Relaxed point defects in Cu10Hg3Zn2Sn5S20 (C2)

Each is one defect in a periodic cell, named by the atoms that it adds and removes. Nearby atoms may have rearranged, and its site needn't be the most stable one. Unless it was free, the lattice is the bulk crystal's, which may come from another functional.

One interstitial B atom (BCu30Hg9S60Sn15Zn6, charge +3), loosely relaxed in r2SCAN:
121
Lattice="6.1089 -8.263 -0.001 6.1089 8.263 -0.001 -0.2059 0 24.6154" pbc="T T T"
Hg 6.118 -5.488 0.003
Hg 6.116 0.017 -0.002
Hg 6.117 5.524 0.003
S 4.079 -4.07 0.602
S 10.188 -1.315 0.594
S 4.077 1.438 0.593
Cu 8.527 -2.751 1.231
Cu 2.419 0.004 1.238
Cu 8.532 2.754 1.243
S 6.824 -6.929 1.996
S 6.823 -1.422 1.994
S 6.823 4.083 1.996
Sn 4.846 -2.741 2.485
Sn 10.956 0.012 2.479
Sn 4.844 2.762 2.481
S 8.962 -4.18 2.963
S 2.848 -1.431 2.97
S 8.965 1.326 2.98
Cu 7.243 -5.485 3.703
Cu 7.246 0.011 3.711
Cu 7.245 5.516 3.712
S 5.613 -4.046 4.418
S 5.608 1.451 4.406
S 5.606 6.959 4.404
Hg 9.668 -2.721 4.899
Hg 3.571 0.025 4.9
Hg 9.696 2.778 4.91
S 7.634 -1.293 5.57
S 1.531 1.47 5.556
S 7.639 4.201 5.56
Cu 12.146 0.012 6.22
Cu 6.013 2.76 6.236
Cu 6.014 -2.743 6.263
S 4.285 4.083 6.934
S 4.279 -1.422 6.955
S 10.417 1.313 6.987
Sn 2.312 -2.747 7.423
Sn 8.411 0.015 7.441
Sn 2.316 2.772 7.424
S 6.495 1.412 8.047
S 6.478 6.9 8.014
S 6.517 -4.081 8.088
Cu 4.588 -5.188 8.284
Cu 4.746 0.034 8.628
Cu 4.766 5.501 8.637
S 9.104 -1.454 9.317
S 3.002 1.347 9.336
S 9.032 4.09 9.384
Zn 1.203 0.001 9.617
Zn 7.22 -2.711 9.836
Zn 7.197 2.681 9.845
S 5.304 4.039 10.318
S 5.344 -1.39 10.376
S 5.442 -7.161 10.785
Cu 4.029 -3.068 10.977
Cu 9.415 0.014 10.967
Cu 3.588 2.739 11.073
S 8.01 -4.055 11.648
S 7.874 1.442 11.733
S 1.407 -1.115 11.799
Sn 5.999 -5.239 12.301
Sn 5.998 -0.032 12.304
B 12.098 -0.009 12.299
Sn 5.983 5.209 12.306
S 10.564 -1.116 12.807
S 4.115 1.43 12.886
S 3.998 -4.045 12.977
Cu 8.42 2.758 13.547
Cu 8.014 -3.034 13.636
Cu 2.562 -0.014 13.617
S 6.547 -7.162 13.818
S 6.666 -1.38 14.229
S 6.689 4.047 14.288
Zn 4.784 -2.685 14.783
Zn 4.807 2.676 14.77
Zn 10.795 0.005 14.991
S 2.982 4.095 15.231
S 2.891 -1.448 15.295
S 8.996 1.353 15.274
Cu 7.26 0.03 15.984
Cu 7.236 5.501 15.973
Cu 7.421 -5.184 16.323
S 5.494 -4.071 16.512
S 5.515 1.418 16.566
S 5.533 6.918 16.599
Sn 9.703 -2.739 17.186
Sn 3.597 0.021 17.162
Sn 9.695 2.782 17.18
S 1.599 1.32 17.628
S 7.733 -1.418 17.654
S 7.722 4.088 17.673
Cu 6.009 -2.744 18.351
Cu -0.126 0.027 18.405
Cu 6.006 2.764 18.385
S 4.379 -1.289 19.032
S 10.481 1.485 19.053
S 4.377 4.211 19.051
Hg 2.352 -2.716 19.714
Hg 8.451 0.034 19.714
Hg 2.331 2.78 19.706
S 6.402 -4.047 20.193
S 6.404 1.448 20.206
S 6.409 6.96 20.206
Cu 4.777 -5.487 20.917
Cu 4.768 0.002 20.898
Cu 4.775 5.515 20.907
S 3.054 -4.172 21.647
S 9.169 -1.422 21.641
S 3.055 1.331 21.635
Sn 7.171 -2.737 22.121
Sn 1.061 0.014 22.128
Sn 7.172 2.766 22.125
S 5.195 -6.93 22.619
S 5.193 -1.424 22.616
S 5.195 4.083 22.619
Cu 3.494 -2.747 23.388
Cu 9.602 0.01 23.382
Cu 3.493 2.76 23.379
S 7.938 -4.063 24.009
S 1.829 -1.307 24.017
S 7.939 1.447 24.018

One interstitial B atom (BCu30Hg9S60Sn15Zn6, charge +1), loosely relaxed in r2SCAN:
121
Lattice="6.1089 -8.263 -0.001 6.1089 8.263 -0.001 -0.2059 0 24.6154" pbc="T T T"
S 4.15 -4.063 0.603
S 10.268 -1.304 0.565
S 4.148 1.46 0.562
Cu 8.621 -2.763 1.192
Cu 2.477 0.039 1.211
Cu 8.596 2.764 1.247
S 6.885 -1.455 1.912
S 6.884 -6.896 2
S 6.891 4.104 2.006
Sn 4.914 -2.748 2.506
Sn 11.042 -0.003 2.467
Sn 4.923 2.756 2.468
S 9.044 -4.175 2.941
S 2.926 -1.405 2.936
S 9.059 1.326 2.978
Cu 7.344 -0.041 3.62
Cu 7.328 -5.459 3.741
Cu 7.335 5.549 3.734
S 5.703 1.381 4.338
S 5.685 6.989 4.419
S 5.703 -4.008 4.476
Hg 9.809 -2.791 4.942
Hg 3.594 0.051 4.908
Hg 9.84 2.726 4.953
S 7.683 -1.331 5.48
S 7.822 4.213 5.545
S 1.586 1.489 5.595
Cu 6.331 2.594 6.177
Cu -0.021 0.017 6.287
Cu 6.149 -2.681 6.465
S 4.636 3.943 6.772
S 4.235 -1.344 6.965
S 10.393 1.234 7.026
Sn 8.378 -0.072 7.446
Sn 2.527 2.868 7.367
Sn 2.306 -2.75 7.508
B 7.595 -3.513 7.95
S 6.529 1.37 8.087
S 6.487 6.916 8.088
S 5.891 -3.766 8.428
Cu 4.879 5.33 8.549
Cu 4.551 -5.591 8.743
Cu 4.717 0.092 8.682
S 8.684 -2.231 8.825
S 2.941 1.396 9.316
S 8.97 4.101 9.438
Zn 1.102 0.033 9.857
Zn 7.117 2.772 9.905
S 5.303 -6.917 10.449
Zn 6.838 -2.649 10.361
S 5.249 4.092 10.43
S 5.131 -1.202 10.571
Cu 3.479 2.779 11.081
Cu 3.455 -2.705 11.16
Cu 9.775 0.329 11.581
S 1.732 -1.283 11.712
S 7.836 1.427 11.703
S 7.836 -4.12 11.783
Sn 5.964 5.522 12.29
Sn 5.923 -5.526 12.386
Sn 5.898 0.118 12.454
S 4.038 -4.07 12.92
S 10.127 -1.381 12.937
S 3.985 1.516 12.961
Cu 2.299 0.04 13.53
Cu 8.423 2.769 13.51
Cu 8.366 -2.74 13.56
S 6.625 -6.941 14.223
S 6.637 -1.38 14.212
S 6.653 4.111 14.158
Zn 4.767 -2.726 14.733
Zn 10.865 -0.023 14.757
Zn 4.755 2.839 14.759
S 2.888 -1.415 15.226
S 9.008 1.334 15.23
S 8.975 -4.153 15.274
Cu 7.214 -5.486 15.923
Cu 7.229 0.056 15.927
Cu 7.226 5.529 15.889
S 5.493 -4.06 16.513
S 5.493 1.466 16.513
S 5.503 6.935 16.537
Sn 9.689 -2.72 17.122
Sn 3.593 0.028 17.08
Sn 9.699 2.78 17.089
S 7.72 -1.397 17.628
S 1.615 1.333 17.618
S 7.724 4.097 17.606
Cu 5.999 -2.731 18.325
Cu -0.109 0.015 18.342
Cu 6.003 2.78 18.338
S 4.378 -1.257 18.991
S 10.491 1.5 19.001
S 4.379 4.249 19.018
Hg 2.377 -2.739 19.606
Hg 8.485 0.029 19.62
Hg 2.371 2.77 19.605
S 6.435 -4.047 20.158
S 6.436 1.466 20.174
S 6.438 6.964 20.171
Cu 4.788 -5.473 20.861
Cu 4.788 0.026 20.851
Cu 4.787 5.544 20.871
S 3.079 -4.146 21.621
S 9.186 -1.39 21.618
S 3.077 1.352 21.603
Sn 7.209 -2.741 22.066
Sn 1.1 0.014 22.076
Sn 7.213 2.771 22.084
S 5.237 -6.914 22.578
S 5.229 -1.42 22.567
S 5.241 4.103 22.586
Cu 3.54 2.772 23.339
Cu 3.539 -2.743 23.378
Cu 9.645 0.029 23.359
S 7.982 -4.056 23.97
S 1.874 -1.282 23.995
S 7.981 1.47 24.007
Hg 5.955 0.013 24.546
Hg 5.969 -5.506 24.578
Hg 5.989 5.499 24.585

One interstitial B atom (BCu30Hg9S60Sn15Zn6, charge -1), relaxed in r2SCAN:
121
Lattice="6.1089 -8.263 -0.001 6.1089 8.263 -0.001 -0.2059 0 24.6154" pbc="T T T"
Hg 6.002 -5.564 0.07
Hg 6.207 -0.261 0.147
S 3.995 -4.092 0.516
S 10.262 -1.35 0.453
S 4.097 1.353 0.489
Cu 8.492 -2.837 1.115
Cu 2.392 -0.014 1.219
Cu 8.434 2.765 1.156
B 6.688 -1.622 1.701
S 6.734 -7.028 2.007
S 6.758 4.066 2.004
Sn 4.906 -2.768 2.397
Sn 4.872 2.582 2.418
Sn 10.779 -0.056 2.477
S 2.831 -1.502 2.931
S 7.985 -1.501 2.852
S 2.906 3.867 2.923
S 9.029 1.575 3.02
Cu 7.199 -5.556 3.712
Cu 7.171 5.53 3.73
Cu 7.462 0.35 4.153
S 5.659 -4.014 4.443
S 5.485 6.933 4.426
S 5.55 1.437 4.491
Hg 3.513 -0.107 4.909
Hg 9.643 -2.934 4.955
Hg 9.742 2.929 5.086
S 1.513 1.417 5.592
S 7.594 4.249 5.619
S 7.712 -1.233 5.815
Cu 6.03 -2.697 6.299
Cu 12.056 -0.004 6.256
Cu 5.992 2.778 6.33
S 4.25 -1.428 7.007
S 10.373 1.352 7.04
S 4.226 4.058 7.047
Sn 2.263 -2.731 7.536
Sn 2.25 2.709 7.514
Sn 8.417 0.063 7.683
S 6.492 -4.082 8.099
S 6.445 6.937 8.095
S 6.458 1.454 8.158
Cu 4.762 -5.458 8.744
Cu 4.734 0.02 8.724
Cu 4.73 5.534 8.739
S 2.936 1.297 9.398
S 9.059 4.079 9.392
S 9.079 -1.446 9.484
Zn 7.183 -2.772 9.913
Zn 1.056 -0.018 9.91
Zn 7.176 2.786 9.938
S 5.305 -6.932 10.444
S 5.304 -1.437 10.431
S 5.288 4.088 10.454
Cu 3.546 -2.76 11.109
Cu 3.534 2.741 11.104
Cu 9.671 0.021 11.166
S 7.905 -4.121 11.704
S 1.792 -1.366 11.693
S 7.903 1.405 11.708
Sn 5.995 -5.52 12.298
Sn 5.996 -0.015 12.283
Sn 5.989 5.506 12.302
S 4.082 -4.118 12.896
S 10.192 -1.366 12.925
S 4.081 1.384 12.884
Cu 8.447 -2.765 13.492
Cu 2.337 -0.004 13.474
Cu 8.457 2.751 13.499
S 6.679 -1.433 14.146
S 6.681 4.076 14.147
S 6.681 -6.943 14.152
Zn 4.809 -2.762 14.68
Zn 10.925 -0.009 14.696
Zn 4.809 2.745 14.665
S 2.916 -1.458 15.174
S 9.035 1.298 15.201
S 2.922 4.048 15.195
Cu 7.244 -5.502 15.864
Cu 7.245 0.007 15.859
Cu 7.244 5.519 15.857
S 5.513 -4.095 16.479
S 5.513 1.418 16.464
S 5.519 6.922 16.491
Sn 9.71 -2.758 17.039
Sn 3.598 -0.001 17.016
Sn 9.708 2.753 17.049
S 7.733 -1.445 17.564
S 1.624 1.306 17.566
S 7.737 4.075 17.564
Cu 5.992 -2.748 18.293
Cu -0.111 0.004 18.304
Cu 6.001 2.766 18.273
S 4.364 -1.268 18.935
S 10.473 1.468 18.964
S 4.372 4.224 18.956
Hg 2.354 -2.734 19.574
Hg 8.453 -0.009 19.583
Hg 2.344 2.77 19.564
S 6.408 -4.072 20.125
S 6.413 1.449 20.103
S 6.4 6.948 20.14
Cu 4.747 -5.492 20.827
Cu 4.734 0.059 20.788
Cu 4.746 5.512 20.83
S 3.023 -4.168 21.554
S 9.128 -1.44 21.572
S 3.015 1.35 21.564
Sn 7.166 2.733 22.046
Sn 7.106 -2.736 22.057
Sn 1.041 0.004 22.063
S 5.153 -1.402 22.462
S 5.185 4.061 22.538
S 5.186 -6.921 22.55
Cu 3.502 -2.743 23.3
Cu 9.576 0.017 23.307
Cu 3.481 2.737 23.344
S 7.878 1.432 23.931
S 7.859 -4.12 23.952
S 1.833 -1.31 23.954
Hg 5.971 5.451 24.555

One interstitial B atom (BCu30Hg9S60Sn15Zn6, atomic moments summing to 0.7 μB), loosely relaxed in r2SCAN:
121
Lattice="6.1089 -8.263 -0.001 6.1089 8.263 -0.001 -0.2059 0 24.6154" pbc="T T T"
S 4.164 -4.05 0.595
S 10.271 -1.289 0.562
S 4.151 1.478 0.564
Cu 8.628 -2.757 1.213
Cu 2.49 0.039 1.216
Cu 8.606 2.769 1.233
S 6.915 -1.425 1.946
S 6.897 -6.893 1.998
S 6.899 4.102 1.992
Sn 4.948 -2.741 2.509
Sn 11.045 0.006 2.484
Sn 4.918 2.776 2.489
S 2.949 -1.415 2.92
S 9.066 -4.14 2.974
S 9.072 1.344 2.959
Cu 7.346 -5.444 3.742
Cu 7.406 -0.043 3.697
Cu 7.343 5.555 3.716
S 5.728 1.378 4.312
S 5.675 6.961 4.396
S 5.749 -3.961 4.472
Hg 3.654 0.018 4.908
Hg 9.87 2.771 4.936
Hg 9.689 -2.681 5.059
S 1.622 1.424 5.529
S 7.829 4.233 5.522
S 7.713 -1.206 5.646
Cu 6.338 2.616 6.127
Cu -0.024 -0.005 6.262
Cu 6.188 -2.647 6.507
S 4.613 3.932 6.717
S 10.472 1.333 6.905
S 4.243 -1.346 6.981
Sn 2.524 2.8 7.312
Sn 2.306 -2.75 7.499
Sn 8.517 -0.01 7.743
B 7.593 -3.633 7.984
S 6.471 1.43 8.043
S 6.46 6.897 8.073
S 5.869 -3.81 8.433
Cu 4.872 5.273 8.528
Cu 4.52 -5.621 8.718
Cu 4.729 0.103 8.678
S 8.69 -2.488 8.903
S 2.913 1.37 9.313
S 8.942 4.083 9.43
Zn 1.064 0.025 9.837
Zn 7.07 2.75 9.849
Zn 6.82 -2.707 10.342
S 5.263 -6.928 10.438
S 5.236 4.075 10.447
S 5.132 -1.219 10.56
Cu 3.441 -2.713 11.133
Cu 3.446 2.769 11.069
Cu 9.738 0.309 11.562
S 1.72 -1.287 11.705
S 7.82 1.437 11.695
S 7.803 -4.157 11.823
Sn 5.951 5.519 12.277
Sn 5.893 -5.556 12.374
Sn 5.892 0.116 12.428
S 4.024 -4.073 12.911
S 10.109 -1.387 12.938
S 3.977 1.509 12.957
Cu 2.289 0.034 13.518
Cu 8.412 2.767 13.499
Cu 8.349 -2.748 13.561
S 6.61 -6.955 14.226
S 6.629 -1.373 14.209
S 6.646 4.117 14.161
Zn 4.769 -2.73 14.709
Zn 10.856 -0.032 14.746
Zn 4.754 2.835 14.738
S 2.889 -1.417 15.218
S 9.003 1.336 15.226
S 8.973 -4.159 15.275
Cu 7.207 -5.489 15.912
Cu 7.227 0.06 15.919
Cu 7.224 5.538 15.884
S 5.49 -4.056 16.507
S 5.491 1.471 16.509
S 5.496 6.935 16.538
Sn 9.688 -2.725 17.116
Sn 3.594 0.028 17.068
Sn 9.699 2.78 17.079
S 7.722 -1.393 17.623
S 1.617 1.335 17.614
S 7.727 4.103 17.602
Cu 5.999 -2.726 18.319
Cu -0.109 0.02 18.339
Cu 6.003 2.789 18.331
S 4.378 -1.248 18.988
S 10.491 1.507 18.998
S 4.378 4.254 19.02
Hg 2.379 -2.736 19.606
Hg 8.485 0.03 19.621
Hg 2.368 2.769 19.607
S 6.438 -4.037 20.156
S 6.438 1.474 20.166
S 6.44 6.971 20.167
Cu 4.79 -5.463 20.859
Cu 4.791 0.035 20.852
Cu 4.789 5.552 20.871
S 3.08 -4.137 21.62
S 9.186 -1.384 21.617
S 3.079 1.361 21.607
Sn 7.209 -2.734 22.075
Sn 1.102 0.017 22.08
Sn 7.213 2.777 22.083
S 5.244 -6.905 22.573
S 5.24 -1.4 22.573
S 5.246 4.113 22.583
Cu 3.542 2.788 23.345
Cu 3.548 -2.727 23.379
Cu 9.651 0.042 23.361
S 7.981 -4.043 23.978
S 1.873 -1.279 23.993
S 7.979 1.476 23.995
Hg 5.971 -5.509 24.6
Hg 5.956 0.014 24.597
Hg 5.977 5.508 24.609

One interstitial B atom (BCu30Hg9S60Sn15Zn6, charge +2, atomic moments summing to 0.7 μB), loosely relaxed in r2SCAN:
121
Lattice="6.1089 -8.263 -0.001 6.1089 8.263 -0.001 -0.2059 0 24.6154" pbc="T T T"
Hg 6.117 -5.495 0.001
Hg 6.117 0.016 -0.001
Hg 6.117 5.516 0.001
S 4.082 -4.066 0.603
S 10.191 -1.312 0.589
S 4.079 1.441 0.596
Cu 8.528 -2.746 1.23
Cu 2.418 0.008 1.244
Cu 8.532 2.758 1.243
S 6.823 -6.924 2.004
S 6.824 -1.418 1.996
S 6.822 4.084 1.999
Sn 4.849 -2.741 2.495
Sn 10.958 0.005 2.483
Sn 4.845 2.762 2.489
S 8.973 -4.171 2.965
S 2.856 -1.425 2.975
S 8.972 1.327 2.976
Cu 7.256 -5.476 3.713
Cu 7.251 0.019 3.716
Cu 7.253 5.52 3.719
S 5.62 -4.043 4.422
S 5.607 1.449 4.409
S 5.605 6.954 4.402
Hg 9.672 -2.735 4.935
Hg 3.571 0.017 4.933
Hg 9.706 2.77 4.92
S 7.642 -1.293 5.563
S 1.545 1.477 5.564
S 7.656 4.193 5.556
Cu 6.057 -8.259 6.222
Cu 6.027 2.755 6.244
Cu 6.033 -2.752 6.28
S 4.294 4.071 6.944
S 4.296 -1.429 6.959
S 10.438 1.311 6.968
Sn 2.337 -2.771 7.431
Sn 8.429 0.019 7.433
Sn 2.325 2.759 7.459
S 6.513 1.405 8.046
S 6.51 6.874 7.987
S 6.538 -4.082 8.104
Cu 4.619 -5.214 8.297
Cu 4.772 0.018 8.649
Cu 4.798 5.495 8.649
S 9.138 -1.439 9.267
S 3.011 1.316 9.343
S 9.067 4.083 9.383
Zn 1.171 -0.02 9.628
Zn 7.228 2.673 9.849
Zn 7.296 -2.715 9.862
S 5.36 4.026 10.321
S 5.38 -1.414 10.377
S 5.458 -7.23 10.722
Cu 9.446 0.014 10.938
Cu 3.993 -3.025 11.01
Cu 3.613 2.726 11.072
S 8.21 -3.925 11.634
S 7.888 1.417 11.733
S 1.427 -1.123 11.817
Sn 5.977 -5.107 12.218
Sn 6 -0.043 12.306
B 12.105 0.011 12.279
Sn 5.991 5.233 12.302
S 10.57 -1.113 12.788
S 4.108 1.407 12.887
S 3.814 -3.933 13.025
Cu 8.015 -2.996 13.633
Cu 8.386 2.739 13.557
Cu 2.518 0.015 13.658
S 6.524 -7.156 13.802
S 6.621 -1.394 14.248
S 6.634 4.039 14.287
Zn 4.719 -2.701 14.774
Zn 4.775 2.675 14.763
Zn 10.853 0.027 14.966
S 2.944 4.089 15.24
S 2.859 -1.424 15.337
S 8.989 1.323 15.273
Cu 7.24 0.024 15.979
Cu 7.207 5.503 15.963
Cu 7.385 -5.21 16.315
S 5.471 -4.075 16.517
S 5.494 1.415 16.569
S 5.503 6.908 16.608
Sn 9.682 2.766 17.149
Sn 9.684 -2.75 17.173
Sn 3.576 0.028 17.174
S 7.716 -1.428 17.656
S 1.572 1.319 17.65
S 7.712 4.075 17.66
Cu 5.99 -2.75 18.346
Cu 5.957 -8.251 18.403
Cu 5.993 2.76 18.378
S 4.369 -1.286 19.043
S 10.464 1.488 19.049
S 4.363 4.211 19.051
Hg 2.348 -2.735 19.676
Hg 8.45 0.022 19.685
Hg 2.326 2.776 19.692
S 6.397 -4.047 20.194
S 6.404 1.446 20.204
S 6.408 6.952 20.21
Cu 4.765 -5.481 20.908
Cu 4.765 0.012 20.899
Cu 4.766 5.517 20.902
S 3.045 -4.166 21.646
S 9.161 -1.419 21.638
S 3.047 1.334 21.637
Sn 7.169 -2.739 22.113
Sn 1.06 0.009 22.121
Sn 7.17 2.764 22.118
S 5.195 -6.928 22.612
S 5.193 -1.421 22.617
S 5.195 4.083 22.616
Cu 3.492 -2.742 23.388
Cu 9.602 0.013 23.377
Cu 3.492 2.762 23.38
S 7.935 -4.06 24.008
S 1.825 -1.304 24.021
S 7.937 1.45 24.017
